Relaxed surfaces of Sr3Ga2O6 (R-3)

Miller indices refer to the conventional cell with roughly a = 11.3 Å, c = 14.1 Å. A slab's termination, or an adsorbate's site, needn't be the most stable one. Unless it was free, the lattice is the bulk crystal's, which may come from another functional.

A (0001) slab (18 Ga, 54 O and 27 Sr atoms), relaxed in r2SCAN+rVV10 with the first 40 atoms held:
99
Lattice="11.4101 0 0 -5.7051 9.8815 0 0 0 29.3269" pbc="T T F"
Sr 0 0 12.236
Ga -2.598 4.965 12.395
Ga 2.705 5.149 12.395
Ga -0.106 9.649 12.395
O 5.392 1.548 12.698
O 7.374 3.895 12.698
O 4.35 4.438 12.698
O -1.304 3.829 13.086
O 3.041 6.838 13.086
O -1.737 9.096 13.086
Sr 2.853 1.647 13.315
Sr 8.558 1.647 13.315
Sr 5.705 6.588 13.315
O 1.737 4.079 13.545
O -3.041 6.338 13.545
O 1.304 9.346 13.545
O 0.313 1.746 13.933
O -4.35 8.737 13.933
O 4.036 9.28 13.933
Ga 0.106 3.526 14.236
Ga -2.705 8.026 14.236
Ga 2.598 8.21 14.236
Sr 5.705 3.294 14.394
O 7.533 2.087 15.512
O 3.746 2.314 15.512
O 5.837 5.48 15.512
Sr 0 0 15.663
Sr 5.705 0 15.663
Sr -2.853 4.941 15.663
Sr 2.853 4.941 15.663
O -0.131 4.401 15.814
O 1.959 7.567 15.814
O -1.828 7.795 15.814
Sr 0 6.588 16.932
Ga 3.107 1.671 17.09
Ga 8.41 1.855 17.09
Ga 5.599 6.355 17.09
O 1.669 0.602 17.393
O 10.055 1.144 17.393
O 5.392 8.136 17.393
Sr 0 6.588 6.73
O -1.01 4.548 7.203
O 2.271 6.733 7.203
O -1.261 8.482 7.203
Ga -0.231 3.175 7.99
Ga 3.071 8.094 7.99
Ga -2.84 8.494 7.99
O 1.488 2.942 8.366
O -3.901 7.122 8.366
O 2.413 9.699 8.366
Sr 5.516 0.524 8.796
Sr 8.198 4.515 8.796
Sr 3.401 4.842 8.796
O -1.326 2.458 9.206
O 4.239 7.504 9.206
O -2.913 9.801 9.206
O 7.234 2.276 9.355
O 4.059 2.479 9.355
O 5.822 5.127 9.355
Ga 8.699 1.234 9.578
Ga 2.424 1.731 9.578
Ga 5.992 6.916 9.578
O 1.999 5.397 10.731
O -2.031 5.452 10.731
O 0.032 8.914 10.731
Sr 5.705 3.294 11.002
Sr 0.137 3.767 11.063
Sr -2.511 7.879 11.063
Sr 2.374 8.116 11.063
O 9.125 0.472 11.157
O 1.551 1.743 11.157
O 6.439 7.667 11.157
O 4.428 0.443 17.647
O 8.812 3.614 17.647
O 3.874 5.825 17.647
Sr 0.053 3.197 18.061
Sr -2.963 8.237 18.061
Sr 2.91 8.329 18.061
O 7.313 1.049 18.395
O 2.956 3.024 18.395
O 6.845 5.809 18.395
O 1.292 5.383 18.772
O -1.689 6.07 18.772
O 0.397 8.309 18.772
Ga 5.714 0.203 18.986
Ga 3.024 4.832 18.986
Ga 8.378 4.847 18.986
Sr 0 0 19.072
Sr 5.705 3.294 19.532
O -0.022 2.107 20.168
O -3.869 8.847 20.168
O 3.891 8.809 20.168
Sr 0 6.588 20.281
O 5.056 1.131 20.389
Sr 2.584 1.253 20.364
Sr 9.033 1.611 20.364
O 7.902 3.813 20.389
O 4.157 4.937 20.389
Sr 5.499 7.017 20.364

A (10-11) slab (12 Ga, 36 O and 18 Sr atoms), relaxed in r2SCAN+rVV10 with the first 28 atoms held:
66
Lattice="8.0896 0 0 -0.0429 8.0895 0 0 0 31.5788" pbc="T T F"
O 6.25 1.645 12.1
Ga 5.961 5.932 13.451
Ga 2.296 2.098 13.602
Ga 5.858 2.37 13.723
O 6.381 4.149 13.666
Sr 1.903 6.154 13.822
O 7.586 6.636 13.859
O 1.569 3.723 13.982
O 4.072 2.157 14.135
O 4.332 6.316 14.168
O 1.893 0.471 14.303
O 6.553 1.971 15.354
Sr 4.002 0.043 15.789
Sr 8.047 0.043 15.789
Sr 3.981 4.087 15.789
Sr 8.025 4.087 15.789
O 1.408 6.204 16.225
O 6.068 7.704 17.275
O 3.629 1.859 17.411
O 3.889 6.018 17.444
O 6.392 4.452 17.597
O 0.375 1.539 17.72
Sr 6.058 2.021 17.757
O 1.58 4.026 17.912
Ga 2.104 5.805 17.856
Ga 5.665 6.077 17.977
Ga 2 2.243 18.128
O 1.711 6.53 19.479
Sr 0.409 7.682 8.016
O 1.891 5.953 8.18
Sr 3.791 4.18 8.489
O 6.422 7.528 9.007
O 3.766 1.909 9.33
O 6.084 4.335 9.441
O 0.55 1.378 9.525
Sr 6.194 1.879 9.62
Ga 5.757 6.088 9.892
Ga 2.132 5.802 9.977
Ga 2.112 2.144 10.101
O 3.918 6.231 10.108
O 1.882 3.962 10.176
O 1.311 6.376 11.448
Sr 4.15 0.026 11.738
Sr 7.944 4.328 11.672
O 6.185 6.439 11.659
O 2.185 1.513 11.836
Sr 0.032 0.13 11.981
Sr 7.996 0.038 19.657
O 5.956 6.598 19.749
Sr 3.93 0.053 19.805
Sr 8.006 3.912 19.788
O 1.787 1.697 19.921
O 6.485 1.812 20.115
O 6.12 4.236 21.435
O 3.966 1.876 21.493
Ga 5.905 6.062 21.525
Ga 5.66 2.485 21.59
Ga 2.119 2.088 21.706
O 1.324 3.715 22.035
Sr 1.847 6.274 21.955
O 4.316 6.788 22.069
O 7.541 6.296 22.33
O 1.979 0.571 22.729
O 6.093 2.137 23.354
Sr 7.52 4.021 23.402
Sr 4.277 0.564 23.495

A (11-20) slab (12 Ga, 36 O and 18 Sr atoms), relaxed in r2SCAN+rVV10 with the first 27 atoms held:
66
Lattice="8.0896 0 0 0.0857 11.4704 0 0 0 26.4967" pbc="T T F"
O 7.672 2.422 11.423
Ga 6.047 3.209 11.63
O 3.757 9.039 11.605
Sr 0 0 11.736
Sr 4.045 0 11.736
Sr 1.989 2.79 11.736
Sr 0.043 5.735 11.736
Sr 6.187 8.68 11.736
Ga 2.129 8.261 11.843
O 4.418 2.431 11.868
O 0.503 9.048 12.05
O 6.467 4.321 13.04
O 6.239 10.726 13.092
O 1.494 1.06 13.405
O 2.178 7.378 13.473
O 1.654 4.401 13.564
O 6.335 7.202 13.696
Ga 5.943 5.543 14.335
O 3.974 0.332 14.401
Ga 2.382 5.821 14.441
Sr 0.021 2.868 14.589
Sr 4.066 2.868 14.589
Sr 0.064 8.603 14.589
Sr 4.109 8.603 14.589
Ga 5.836 11.385 14.737
Ga 2.189 0.193 14.843
O 4.158 5.403 14.777
O 1.555 6.979 7.752
O 2.12 1.756 7.864
O 5.999 1.675 8.298
O 1.634 10.052 8.377
Sr 3.935 3.003 8.621
Ga 2.278 0.181 8.75
O 3.981 5.864 8.711
Sr 8.134 8.489 8.804
Sr 3.388 8.585 8.762
Ga 5.751 0.045 8.874
Sr 0.079 2.614 8.906
Ga 2.077 5.884 9.044
O 4.146 10.951 8.973
Ga 5.46 5.751 9.648
O 1.641 4.301 9.791
O 6.762 10.374 9.863
O 6.026 4.102 9.96
O 6.61 6.984 10.104
O 1.771 7.127 10.441
O 1.988 0.763 10.483
O 1.87 10.016 15.548
O 6.43 1.402 15.566
O 6.253 9.846 15.631
O 6.636 4.694 15.793
O 1.903 6.453 16.144
O 1.612 1.377 16.174
O 3.71 3.239 17.041
Sr 7.909 11.314 17.005
O 4.483 8.161 17.081
Ga 2.04 2.751 17.286
Sr 4.316 5.685 17.251
O 7.761 8.313 17.319
Sr 2.089 8.498 17.401
Ga 6.036 9.127 17.43
Sr 7.853 5.751 17.577
Sr 6.093 2.85 17.849
O 0.504 3.336 17.86
O 6.216 10.656 18.376
O 5.955 4.938 18.635
